Relaxed surfaces of AgMg2InTe4 (I-42m)

Miller indices refer to the conventional cell with roughly a = 6.6 Å, c = 12.9 Å. A slab's termination, or an adsorbate's site, needn't be the most stable one. Unless it was free, the lattice is the bulk crystal's, which may come from another functional.

A (102) slab with S added as an adsorbate (Ag4In4Mg8STe16), relaxed in r2SCAN+rVV10 with the first 16 atoms held:
33
Lattice="6.4828 0 0 0 18.1623 0 0 0 21.231" pbc="T T F"
Te 4.936 2.138 5.557
Te 4.764 15.814 5.66
Te 4.957 6.651 5.821
Te 4.827 11.187 5.772
Mg 6.103 17.957 6.537
In 6.139 4.289 6.64
Ag 6.04 13.582 6.571
Mg 6.169 9.025 6.681
Ag 3.56 2.078 7.974
Mg 3.431 15.702 8.02
Mg 3.326 6.68 8.071
In 3.46 11.345 8.15
Te 1.794 18.036 8.231
Te 1.698 13.503 8.308
Te 1.792 4.343 8.384
Te 1.825 8.97 8.37
Te 5.1 2.055 10.37
Te 4.953 6.644 10.385
Te 4.968 15.632 10.43
Ag 0.131 8.978 10.503
Te 4.965 11.204 10.503
In 0.219 17.817 10.579
Mg 0.134 4.348 10.721
Mg 0.257 13.436 10.741
Mg 2.984 1.92 12.09
Ag 2.826 15.406 12.189
In 2.898 6.737 12.26
Mg 2.987 10.939 12.429
Te 1.65 17.877 12.926
Te 1.775 4.297 12.988
Te 0.871 8.541 13.111
Te 1.583 13.143 13.1
S 3.311 8.828 13.732
